Relaxed surfaces of ZnMoO4 (P2/c)

Miller indices refer to the conventional cell with roughly a = 4.7 Å, b = 5.7 Å, c = 4.9 Å, beta = 90.3°. A slab's termination, or an adsorbate's site, needn't be the most stable one. Unless it was free, the lattice is the bulk crystal's, which may come from another functional.

A (111) slab (8 Mo, 32 O and 8 Zn atoms), relaxed in r2SCAN+rVV10:
48
Lattice="6.7339 0 0 3.2253 6.6257 0 0 0 26.4028" pbc="T T F"
O 4.118 3.907 7.134
O 4.252 0.448 7.876
O 6.335 2.27 8.102
O 4.023 6.522 8.369
Mo 5.836 0.688 8.658
Mo 3.919 4.363 8.735
O 8.87 4.999 8.773
Zn 2.638 0.29 8.901
Zn 7.327 3.855 8.88
O 5.738 4.863 9.276
O 3.748 2.818 9.59
O 7.845 2.494 10.23
O 5.528 0.789 10.395
O 2.824 0.402 10.881
O 3.925 5.25 11.044
Zn 4.059 2.154 11.443
O 7.507 4.889 11.542
Mo 5.632 5.43 11.633
O 5.655 3.378 11.799
Mo 7.514 2.795 11.917
Zn 9.051 6.08 11.926
O 2.556 3.039 12.446
O 7.183 1.188 12.608
O 4.514 0.881 13.048
O 5.446 5.745 13.354
O 2.776 5.438 13.795
O 7.404 3.587 13.957
Zn 0.908 0.546 14.477
Mo 2.445 3.83 14.485
O 4.304 3.248 14.603
Mo 4.328 1.196 14.77
O 2.453 1.736 14.861
Zn 5.9 4.472 14.96
O 6.034 1.376 15.359
O 7.135 6.224 15.522
O 4.432 5.837 16.007
O 2.114 4.132 16.173
O 6.211 3.808 16.813
O 4.221 1.763 17.127
Zn 2.632 2.771 17.522
Zn 7.321 6.336 17.502
O 1.089 1.627 17.63
Mo 6.04 2.263 17.668
Mo 4.123 5.938 17.745
O 5.936 0.104 18.034
O 3.624 4.356 18.3
O 5.707 6.177 18.527
O 5.842 2.719 19.268
